Relaxed structures: P4/mmm NbIr(110) on Fm-3m HfN(100)

5 cells of NbIr(110) on 8 of HfN(100), with [2-21] along [001]; the film is strained by +4.7% and +0.1% in the plane and −3.2% along its normal. The learned potential PET-MAD placed the film on the substrate, for up to three pairs of terminations. DFT then relaxed up to 6 Å on each side of the interface, with the rest of the substrate held and the rest of the film rigid, and the same atoms of each slab alone.

The interface (48 Hf, 30 Ir, 48 N and 30 Nb atoms), relaxed in r2SCAN+rVV10:
156
Lattice="6.3839 6.3839 0 -6.3839 6.3839 0 0 0 38.4" pbc="T T F"
N -3.185 3.192 7.355
N 0.007 3.192 7.355
N -6.377 6.384 7.355
N -3.185 6.384 7.355
N 0.007 6.384 7.355
N 3.198 6.384 7.355
N -3.185 9.576 7.355
N 0.007 9.576 7.355
Hf -1.591 1.596 7.556
Hf -4.783 4.788 7.556
Hf -1.591 4.788 7.556
Hf 1.601 4.788 7.556
Hf -4.783 7.98 7.556
Hf -1.591 7.98 7.556
Hf 1.601 7.98 7.556
Hf -1.591 11.172 7.556
N -1.592 1.595 9.694
Hf -3.19 3.191 9.716
Hf 0.002 3.191 9.716
N -4.784 4.787 9.694
N -1.592 4.787 9.694
N 1.6 4.787 9.694
Hf -6.382 6.383 9.716
Hf -3.19 6.383 9.716
Hf 0.002 6.383 9.716
Hf 3.194 6.383 9.716
N -4.784 7.979 9.694
N -1.592 7.979 9.694
N 1.6 7.979 9.694
Hf -3.19 9.575 9.716
Hf 0.002 9.575 9.716
N -1.592 11.171 9.694
N 0 0 11.967
Hf -1.596 1.596 11.967
Hf 1.596 1.596 11.967
N -3.192 3.192 11.967
N 0 3.192 11.967
N 3.192 3.192 11.967
Hf -4.788 4.788 11.967
Hf -1.596 4.788 11.967
Hf 1.596 4.788 11.967
Hf 4.788 4.788 11.967
N -3.192 6.384 11.967
N 0 6.384 11.967
N 3.192 6.384 11.967
Hf -1.596 7.98 11.967
Hf 1.596 7.98 11.967
N 0 9.576 11.967
N 4.788 4.788 14.142
N 1.596 1.596 14.223
Hf -0.013 3.188 14.228
Hf 3.193 3.203 14.226
N -4.785 4.785 14.195
N -1.596 4.788 14.15
N 1.593 4.791 14.194
Hf -3.179 6.388 14.229
Hf -0.004 6.393 14.233
Hf 3.19 6.386 14.231
N -1.594 7.983 14.187
N 1.596 7.98 14.224
N 4.786 7.977 14.186
Hf 0.002 9.574 14.232
Hf 3.195 9.568 14.233
Hf -0.002 12.757 14.226
Hf -1.596 4.788 16.442
Hf 4.787 4.788 16.424
Hf 1.595 1.597 16.495
N 3.159 3.206 16.546
Hf -4.746 4.78 16.488
Hf 1.554 4.797 16.487
N -6.352 6.371 16.546
Hf 4.786 7.941 16.472
Hf -1.594 8.02 16.473
Hf 1.596 7.979 16.523
N -0.008 3.17 16.558
N -3.184 6.406 16.558
N -0.011 6.41 16.557
N 3.166 6.376 16.566
N 0.026 9.584 16.566
N 3.203 9.55 16.556
N -1.596 4.789 18.53
N 4.788 4.788 18.498
N 1.596 1.596 18.675
N -4.659 4.802 18.711
N 1.467 4.774 18.712
N 4.826 7.845 18.698
N -1.634 8.117 18.701
Hf 3.121 3.298 18.846
N 1.596 7.979 18.79
Hf 0.069 12.663 18.845
Hf -0.101 3.11 18.864
Hf -3.149 3.187 18.912
Hf 3.211 6.337 18.935
Hf -0.043 6.388 18.914
Hf -3.091 6.467 18.861
Hf -0.018 9.623 18.934
Ir -4.787 7.98 20.864
Nb 0.916 4.414 21.117
Nb -4.115 5.155 21.107
Nb 1.598 7.98 21.201
Nb 5.275 7.1 21.307
Nb -2.076 8.853 21.301
Ir -2.288 3.067 21.414
Ir 3.311 5.333 21.376
Ir -0.896 6.508 21.416
Ir -0.119 10.623 21.376
Ir 2.348 3.388 23.146
Ir -5.527 6.179 23.148
Nb -0.185 2.36 23.19
Ir -1.585 4.783 23.212
Nb 1.095 6.03 23.236
Nb -2.997 7.205 23.19
Ir 3.503 7.413 23.226
Ir -0.305 8.545 23.226
Nb 2.108 9.927 23.235
Nb -1.595 11.171 23.499
Ir -2.245 2.883 25.206
Nb 0.303 4.132 25.163
Nb -3.486 5.438 25.165
Ir 2.879 5.415 25.211
Ir -0.94 6.689 25.206
Ir -4.783 7.977 25.184
Nb 1.599 7.981 25.186
Ir 0.319 10.542 25.21
Nb 5.442 6.808 25.266
Nb -2.241 9.15 25.266
Nb -0.315 2.234 27.184
Ir 2.238 3.508 27.166
Ir -1.593 4.785 27.166
Ir -5.423 6.061 27.166
Nb 0.961 6.065 27.184
Nb -2.869 7.341 27.184
Ir 3.514 7.338 27.166
Ir -0.316 8.615 27.166
Nb 2.238 9.895 27.184
Nb -1.592 11.172 27.184
Nb 0.326 4.149 29.107
Nb -3.504 5.426 29.107
Nb 5.433 6.702 29.107
Nb 1.603 7.979 29.107
Nb -2.227 9.256 29.107
Ir -2.232 2.872 29.183
Ir 2.875 5.426 29.183
Ir -0.956 6.702 29.183
Ir -4.786 7.979 29.183
Ir 0.321 10.533 29.183
Nb -0.314 2.239 31.043
Ir 2.243 3.509 31.029
Ir -1.588 4.785 31.029
Nb 4.794 4.793 31.043
Ir -5.418 6.062 31.029
Nb 0.963 6.07 31.043
Nb -2.867 7.346 31.043
Ir 3.519 7.339 31.029
Ir -0.311 8.616 31.029
Nb 2.24 9.9 31.043

The strained slab of P4/mmm NbIr(110) alone (30 Ir and 30 Nb atoms), relaxed in r2SCAN+rVV10:
60
Lattice="6.3839 6.3839 0 -6.3839 6.3839 0 0 0 23.04" pbc="T T F"
Ir -2.083 2.838 6.74
Nb 0.053 4.248 6.662
Ir 3.032 5.383 6.736
Nb -3.756 5.506 6.669
Ir -0.815 6.675 6.739
Nb 5.17 6.793 6.664
Ir -4.619 7.943 6.741
Nb 1.336 8.07 6.666
Nb -2.462 9.344 6.674
Ir 0.473 10.499 6.733
Nb -0.224 2.206 8.618
Ir 2.261 3.507 8.626
Ir -1.571 4.784 8.63
Nb 1.048 6.035 8.621
Ir -5.403 6.062 8.625
Nb -2.787 7.311 8.633
Ir 3.535 7.337 8.626
Ir -0.296 8.616 8.63
Nb 2.319 9.866 8.627
Nb -1.505 11.148 8.628
Ir -2.205 2.866 10.571
Nb 0.319 4.153 10.571
Nb -3.513 5.429 10.575
Ir 2.9 5.421 10.573
Ir -0.928 6.697 10.573
Nb 5.425 6.707 10.572
Ir -4.762 7.975 10.574
Nb 1.596 7.984 10.572
Nb -2.236 9.261 10.574
Ir 0.347 10.529 10.574
Ir 2.245 3.508 12.54
Ir -1.586 4.784 12.54
Ir -5.416 6.061 12.54
Ir 3.521 7.338 12.54
Ir -0.309 8.615 12.54
Nb -0.308 2.234 12.557
Nb 0.968 6.064 12.557
Nb -2.862 7.341 12.557
Nb 2.245 9.895 12.557
Nb -1.585 11.172 12.557
Nb 0.333 4.149 14.48
Nb -3.497 5.426 14.48
Nb 5.44 6.702 14.48
Nb 1.61 7.979 14.48
Nb -2.22 9.256 14.48
Ir -2.225 2.872 14.557
Ir 2.882 5.425 14.557
Ir -0.949 6.702 14.557
Ir -4.779 7.979 14.557
Ir 0.328 10.532 14.557
Nb -0.307 2.239 16.416
Ir 2.25 3.508 16.402
Ir -1.581 4.785 16.402
Ir -5.411 6.062 16.402
Nb 0.97 6.069 16.416
Nb -2.86 7.346 16.416
Ir 3.526 7.339 16.402
Ir -0.304 8.615 16.402
Nb 2.247 9.9 16.416
Nb -1.583 11.177 16.416
